Relaxed structures: Ca5Bi3O12

One point defect at a time was put into Ca5Bi3O12: Ca-on-Bi antisite; Bi interstitial. The perfect cell has 40 atoms. Its lattice was held, and the atoms relaxed.

Ca5Bi3O12 (P-62m), relaxed in r2SCAN+D3(BJ)+SOC:
{"group": "P-62m", "cell": {"a": 9.644, "c": 3.391}, "sites": [["Bi", "3g", 0, 0.338, 0.5], ["Ca", "2c", "1/3", "2/3", 0], ["Ca", "3f", 0, 0.7149, 0], ["O", "3f", 0, 0.1918, 0], ["O", "3f", 0, 0.4763, 0], ["O", "6k", 0.1984, 0.7492, 0.5]]}

A neutral Ca-on-Bi antisite in Ca5Bi3O12 (P-62m), 40-atom cell, relaxed in r2SCAN:
{"group": "Amm2", "cell": {"a": 6.802, "b": 16.791, "c": 9.694}, "sites": [["Bi", "2b", 0.5, 0, 0.6623], ["Bi", "4d", 0, 0.1697, 0.169], ["Bi", "4e", 0.5, 0.1686, 0.1666], ["Ca", "2a", 0, 0, 0.6586], ["Ca", "4c", 0.2512, 0, 0.2887], ["Ca", "8f", 0.2484, 0.1636, 0.5061], ["Ca", "8f", 0.2489, 0.1397, 0.8518], ["O", "4c", 0.2704, 0, 0.5193], ["O", "4c", 0.2732, 0, 0.8106], ["O", "4d", 0, 0.1012, 0.346], ["O", "4d", 0, 0.1327, 0.6777], ["O", "4d", 0, 0.2234, 0.9791], ["O", "4e", 0.5, 0.1015, 0.3422], ["O", "4e", 0.5, 0.1265, 0.6723], ["O", "4e", 0.5, 0.2233, 0.9784], ["O", "8f", 0.2474, 0.0969, 0.0971], ["O", "8f", 0.2514, 0.2366, 0.2398]]}

A neutral Ca-on-Bi antisite in Ca5Bi3O12 (P-62m), 40-atom cell, relaxed in PBEsol:
{"group": "Amm2", "cell": {"a": 6.788, "b": 16.722, "c": 9.654}, "sites": [["Bi", "2b", 0.5, 0, 0.6625], ["Bi", "4d", 0, 0.1697, 0.1689], ["Bi", "4e", 0.5, 0.1686, 0.1665], ["Ca", "2a", 0, 0, 0.6586], ["Ca", "4c", 0.2511, 0, 0.2891], ["Ca", "8f", 0.2481, 0.1638, 0.5067], ["Ca", "8f", 0.2486, 0.1396, 0.8519], ["O", "4c", 0.2689, 0, 0.5189], ["O", "4c", 0.2716, 0, 0.8114], ["O", "4d", 0, 0.1008, 0.3476], ["O", "4d", 0, 0.1327, 0.6779], ["O", "4d", 0, 0.2236, 0.9772], ["O", "4e", 0.5, 0.101, 0.3438], ["O", "4e", 0.5, 0.1272, 0.6727], ["O", "4e", 0.5, 0.2234, 0.9764], ["O", "8f", 0.2474, 0.0961, 0.0965], ["O", "8f", 0.2513, 0.2377, 0.2393]]}

A neutral Bi interstitial in Ca5Bi3O12 (P-62m), 40-atom cell, relaxed in r2SCAN:
{"group": "P-62m", "cell": {"a": 9.694, "c": 6.802}, "sites": [["Bi", "1b", 0, 0, 0.5], ["Bi", "3f", 0, 0.339, 0], ["Bi", "3g", 0, 0.343, 0.5], ["Ca", "4h", "1/3", "2/3", 0.2434], ["Ca", "6i", 0, 0.7, 0.2427], ["O", "6i", 0, 0.1793, 0.2804], ["O", "6i", 0, 0.4734, 0.2633], ["O", "6j", 0.1887, 0.733, 0], ["O", "6k", 0.2024, 0.7544, 0.5]]}

A neutral Bi interstitial in Ca5Bi3O12 (P-62m), 40-atom cell, relaxed in PBEsol:
{"group": "P-62m", "cell": {"a": 9.654, "c": 6.788}, "sites": [["Bi", "1b", 0, 0, 0.5], ["Bi", "3f", 0, 0.3396, 0], ["Bi", "3g", 0, 0.3434, 0.5], ["Ca", "4h", "1/3", "2/3", 0.2432], ["Ca", "6i", 0, 0.701, 0.2425], ["O", "6i", 0, 0.1792, 0.2776], ["O", "6i", 0, 0.4752, 0.2625], ["O", "6j", 0.1881, 0.7322, 0], ["O", "6k", 0.2011, 0.7526, 0.5]]}

A neutral Bi interstitial in Ca5Bi3O12 (P-62m), 40-atom cell, relaxed in r2SCAN+D3(BJ)+SOC:
{"group": "P-62m", "cell": {"a": 9.644, "c": 6.782}, "sites": [["Bi", "1b", 0, 0, 0.5], ["Bi", "3f", 0, 0.3405, 0], ["Bi", "3g", 0, 0.3434, 0.5], ["Ca", "4h", "1/3", "2/3", 0.2436], ["Ca", "6i", 0, 0.7019, 0.2423], ["O", "6i", 0, 0.1793, 0.2786], ["O", "6i", 0, 0.4746, 0.2637], ["O", "6j", 0.1885, 0.7321, 0], ["O", "6k", 0.2017, 0.7538, 0.5]]}
